Relaxed structures from a DFT study of Mn at the coincidence interface of Cu(111) with Al-terminated α-Al2O3(0001)

They can include metastable forms and reference structures, such as a clean host or a free molecule. Learned potentials proposed many of the starting structures, and made any amorphous part.

A periodic cell (Al32Cu94MnO48, net moment 4.3 μB), relaxed in r2SCAN with the first 29 atoms held:
175
Lattice="8.8491 2.1896 0 -6.3208 6.5688 0 0 0 25.072" pbc="T T T"
O 0.329 1.472 20.946
O -5.209 5.547 20.946
O 1.09 8.306 20.946
O -2.054 2.278 20.986
O 4.766 2.576 20.965
O 2.378 3.343 20.965
O -0.176 3.919 20.971
O -2.837 4.761 20.971
O 4.236 5.027 20.965
O 1.584 5.838 20.986
O -0.777 6.645 20.971
O -3.319 7.209 20.986
Al 1.89 1.812 21.514
Al 6.335 2.918 21.514
Al -1.263 5.108 21.515
Al 3.155 6.215 21.514
Cu -2.489 2.88 23.58
Cu 0.013 2.957 23.582
Cu -3.765 5.079 23.582
Cu 1.279 5.161 23.58
Cu -2.58 7.284 23.58
Cu -0.038 7.289 23.582
Cu 2.517 2.939 23.73
Cu 5.046 2.898 23.73
Cu 3.817 5.109 23.73
Cu 1.235 0.764 23.788
Cu 7.571 2.875 23.788
Cu 2.574 7.307 23.788
Cu -1.263 5.108 23.91
Cu -1.247 2.229 0.641
Cu -3.774 6.558 0.646
Cu 1.238 6.581 0.646
Cu 0.003 0.013 0.727
Cu 1.25 2.221 0.684
Cu 3.78 2.196 0.659
Cu 6.317 2.18 0.687
Cu -2.556 4.356 0.684
Cu 0.051 4.386 0.683
Cu 2.534 4.409 0.657
Cu 5.074 4.381 0.657
Cu -1.278 6.626 0.679
Cu 3.819 6.588 0.684
Cu 0.002 1.489 2.737
Cu 2.526 1.476 2.712
Cu 5.052 1.491 2.739
Cu -1.256 3.678 2.717
Cu 1.28 3.675 2.738
Cu 3.796 3.672 2.713
Cu 6.334 3.671 2.71
Cu -5.049 5.858 2.739
Cu -2.523 5.857 2.717
Cu -0.004 5.863 2.718
Cu 2.528 5.87 2.713
Cu 5.053 5.851 2.737
Cu 1.262 8.049 2.74
Cu 1.267 0.763 4.793
Cu -2.522 2.953 4.776
Cu 0 2.957 4.783
Cu 2.534 2.956 4.784
Cu 5.06 2.958 4.781
Cu 7.588 2.958 4.795
Cu -3.79 5.145 4.784
Cu -1.263 5.145 4.787
Cu 3.792 5.141 4.784
Cu 1.266 5.153 4.783
Cu -2.532 7.331 4.782
Cu 0.002 7.33 4.787
Cu 2.527 7.333 4.799
Cu 1.264 2.238 6.837
Cu 3.785 2.237 6.837
Cu 6.324 2.235 6.84
Cu -2.534 4.432 6.835
Cu -0.003 4.426 6.836
Cu 2.534 4.44 6.844
Cu 5.068 4.417 6.839
Cu -1.26 6.618 6.841
Cu 3.792 6.616 6.843
Cu 0 0.051 6.857
Cu -1.268 2.244 6.86
Cu -3.795 6.617 6.864
Cu 1.266 6.616 6.877
Cu 0.001 1.523 8.908
Cu 2.519 1.519 8.937
Cu 5.034 1.528 8.87
Cu -1.304 3.733 8.901
Cu 1.285 3.728 8.863
Cu 3.8 3.713 8.878
Cu 6.34 3.691 8.944
Cu -5.075 5.896 8.918
Cu -2.506 5.92 8.904
Cu -0.001 5.862 8.913
Cu 5.062 5.859 8.869
Cu 1.277 8.101 8.921
Cu 2.541 5.914 8.964
Cu 0.034 3.099 10.821
Cu -3.755 5.075 10.809
Cu -0.067 7.388 10.823
Cu 5.041 2.959 10.945
Cu 2.52 3.061 10.931
Cu 3.848 5.179 10.993
Mn 1.251 0.828 11.142
Cu -2.499 2.953 11.082
Cu 7.579 2.954 11.078
Cu -1.272 5.205 11.084
Cu 1.277 5.192 11.068
Cu -2.518 7.377 11.093
Cu 2.517 7.37 11.11
Cu -0.768 2.414 12.847
Cu 3.794 3.644 12.858
Cu -3.766 6.045 12.859
Cu 0.786 6.812 12.853
Al 1.261 4.349 13.638
Al 5.675 5.474 13.64
Al -1.875 7.66 13.649
Al 2.51 8.73 13.659
O 3.37 2.259 14.349
O 0.761 2.838 14.306
O -1.619 3.601 14.344
O 5.198 3.96 14.346
O -4.228 4.477 14.31
O 2.809 4.692 14.347
O -0.315 7.978 14.311
O -1.064 1.15 14.382
O 0.209 5.528 14.358
O -2.376 6.16 14.369
O -4.787 6.896 14.364
O 2.046 7.231 14.38
Al 1.892 1.826 15.294
Al 6.309 2.898 15.298
Al -1.264 5.093 15.298
Al 3.177 6.187 15.295
Al -0.639 2.542 15.63
Al 3.792 3.638 15.631
Al -3.788 5.831 15.634
Al 0.635 6.916 15.636
O 2.877 0.798 16.549
O 0.521 1.48 16.545
O 7.298 1.884 16.55
O 4.942 2.565 16.542
O 2.286 3.18 16.542
O -0.282 4.075 16.545
O 6.709 4.268 16.55
O -2.639 4.758 16.547
O 4.148 5.172 16.542
O -0.87 6.459 16.549
O 3.558 7.554 16.545
O 1.791 5.85 16.552
Al 1.264 4.371 17.465
Al 5.69 5.465 17.465
Al -1.897 7.654 17.464
Al 2.528 8.75 17.456
Al 1.897 1.819 17.906
Al 6.32 2.913 17.908
Al -1.264 5.102 17.909
Al 3.161 6.196 17.907
O -0.975 1.035 18.758
O 3.45 2.126 18.766
O 0.854 3.013 18.76
O -1.776 3.606 18.768
O 5.279 4.106 18.768
O -4.133 4.316 18.76
O 2.65 4.699 18.767
O 0.289 5.408 18.768
O -2.304 6.296 18.768
O -4.932 6.889 18.758
O 2.118 7.388 18.759
O -0.512 7.982 18.761
Al -0.634 2.552 19.802
Al 3.793 3.646 19.811
Al -3.79 5.839 19.801
Al 0.634 6.928 19.802
Al 4.432 1.099 20.04
Al 1.266 4.368 20.04
Al 5.681 5.475 20.04
Al -6.32 6.567 20.024

A periodic cell (Al32Cu94MnO48, net moment 4.3 μB), relaxed in r2SCAN with the first 29 atoms held:
175
Lattice="8.8491 2.1896 0 -6.3208 6.5688 0 0 0 25.072" pbc="T T T"
O 0.329 1.472 20.946
O -5.209 5.547 20.946
O 1.09 8.306 20.946
O -2.054 2.278 20.986
O 4.766 2.576 20.965
O 2.378 3.343 20.965
O -0.176 3.919 20.971
O -2.837 4.761 20.971
O 4.236 5.027 20.965
O 1.584 5.838 20.986
O -0.777 6.645 20.971
O -3.319 7.209 20.986
Al 1.89 1.812 21.514
Al 6.335 2.918 21.514
Al -1.263 5.108 21.515
Al 3.155 6.215 21.514
Cu -2.489 2.88 23.58
Cu 0.013 2.957 23.582
Cu -3.765 5.079 23.582
Cu 1.279 5.161 23.58
Cu -2.58 7.284 23.58
Cu -0.038 7.289 23.582
Cu 2.517 2.939 23.73
Cu 5.046 2.898 23.73
Cu 3.817 5.109 23.73
Cu 1.235 0.764 23.788
Cu 7.571 2.875 23.788
Cu 2.574 7.307 23.788
Cu -1.263 5.108 23.91
Cu -1.25 2.213 0.646
Cu -3.775 6.542 0.646
Cu 1.237 6.564 0.647
Cu 1.249 2.205 0.688
Cu 3.778 2.18 0.659
Cu 6.315 2.163 0.687
Cu -2.556 4.34 0.685
Cu 0.048 4.37 0.685
Cu 2.532 4.394 0.659
Cu 5.072 4.366 0.66
Cu -6.319 6.566 0.73
Cu -1.279 6.61 0.686
Cu 3.818 6.572 0.688
Cu 2.523 1.445 2.716
Cu 0 1.46 2.743
Cu 5.048 1.463 2.743
Cu -1.26 3.647 2.724
Cu 1.277 3.645 2.742
Cu 3.792 3.643 2.717
Cu 6.33 3.641 2.716
Cu -5.051 5.829 2.743
Cu -2.526 5.826 2.724
Cu -0.007 5.833 2.724
Cu 2.525 5.84 2.716
Cu 5.052 5.82 2.742
Cu 1.258 8.018 2.742
Cu 1.264 0.719 4.799
Cu -2.525 2.908 4.79
Cu -0.004 2.914 4.792
Cu 2.529 2.911 4.789
Cu 5.052 2.914 4.789
Cu 7.583 2.914 4.8
Cu -3.792 5.101 4.793
Cu -1.267 5.1 4.798
Cu 1.261 5.107 4.791
Cu 3.788 5.097 4.788
Cu -2.536 7.286 4.79
Cu -0.004 7.288 4.792
Cu 2.523 7.29 4.8
Cu 1.258 2.18 6.847
Cu 3.774 2.177 6.849
Cu 6.315 2.179 6.846
Cu 5.059 4.359 6.85
Cu 3.787 6.559 6.846
Cu -1.27 2.181 6.876
Cu -2.534 4.373 6.852
Cu -0.008 4.367 6.852
Cu 2.528 4.382 6.85
Cu -3.798 6.558 6.876
Cu -1.268 6.557 6.853
Cu 1.257 6.559 6.875
Cu 2.523 8.748 6.86
Cu 0.005 1.433 8.917
Cu 5.019 1.455 8.874
Cu 3.786 3.635 8.892
Cu -1.3 3.657 8.934
Cu 1.282 3.66 8.875
Cu -5.079 5.822 8.919
Cu -2.502 5.84 8.936
Cu -0.01 5.789 8.934
Cu 5.058 5.794 8.875
Cu 1.263 8.031 8.918
Cu 2.498 1.44 8.956
Cu 6.332 3.619 8.956
Cu 2.528 5.849 8.953
Cu 0.081 2.944 10.821
Cu -3.807 4.998 10.827
Cu -0.084 7.336 10.823
Cu 2.509 2.934 10.965
Cu 5.032 2.875 10.962
Cu 3.819 5.092 10.958
Cu 1.243 0.676 11.085
Cu -2.545 2.86 11.077
Cu 7.621 2.911 11.085
Cu 1.301 5.108 11.078
Cu -2.566 7.315 11.075
Cu 2.497 7.316 11.081
Mn -1.27 5.093 11.435
Cu -0.845 2.47 12.847
Cu -3.753 6.052 12.848
Cu 0.805 6.786 12.847
Cu 3.791 3.645 12.857
Al 4.453 1.107 13.638
Al 1.264 4.345 13.64
Al 5.663 5.487 13.639
Al 2.53 8.755 13.626
O 3.371 2.268 14.344
O 0.756 2.845 14.315
O 5.198 3.97 14.344
O -4.231 4.488 14.315
O 2.811 4.701 14.344
O -0.315 7.986 14.315
O -1.062 1.162 14.357
O -1.632 3.62 14.359
O 0.209 5.53 14.36
O -2.366 6.169 14.36
O -4.778 6.904 14.356
O 2.051 7.252 14.356
Al 1.893 1.832 15.289
Al 6.315 2.909 15.289
Al -1.263 5.106 15.313
Al 3.171 6.2 15.29
Al -0.632 2.55 15.628
Al 3.793 3.647 15.63
Al -3.793 5.839 15.629
Al 0.635 6.931 15.628
O 2.879 0.805 16.544
O 0.522 1.484 16.542
O 7.302 1.895 16.542
O 4.945 2.573 16.54
O 2.287 3.187 16.54
O -0.283 4.082 16.55
O 6.712 4.277 16.543
O -2.641 4.77 16.549
O 4.147 5.182 16.54
O 1.789 5.86 16.544
O -0.866 6.468 16.549
O 3.556 7.562 16.542
Al -3.158 3.281 17.462
Al 1.266 4.379 17.462
Al -6.32 6.567 17.454
Al -1.897 7.661 17.462
Al 1.897 1.824 17.904
Al 6.321 2.917 17.904
Al -1.263 5.107 17.915
Al 3.162 6.202 17.904
O -0.975 1.038 18.756
O 3.451 2.13 18.765
O 0.854 3.017 18.759
O -1.776 3.61 18.768
O 5.28 4.11 18.765
O -4.133 4.32 18.759
O 2.65 4.704 18.765
O 0.291 5.412 18.768
O -2.304 6.301 18.768
O -4.932 6.893 18.756
O 2.117 7.392 18.756
O -0.511 7.987 18.759
Al -0.634 2.553 19.801
Al 3.793 3.648 19.81
Al -3.79 5.84 19.801
Al 0.635 6.931 19.801
Al 4.432 1.1 20.039
Al 1.267 4.369 20.039
Al 5.681 5.476 20.039
Al -6.32 6.568 20.023
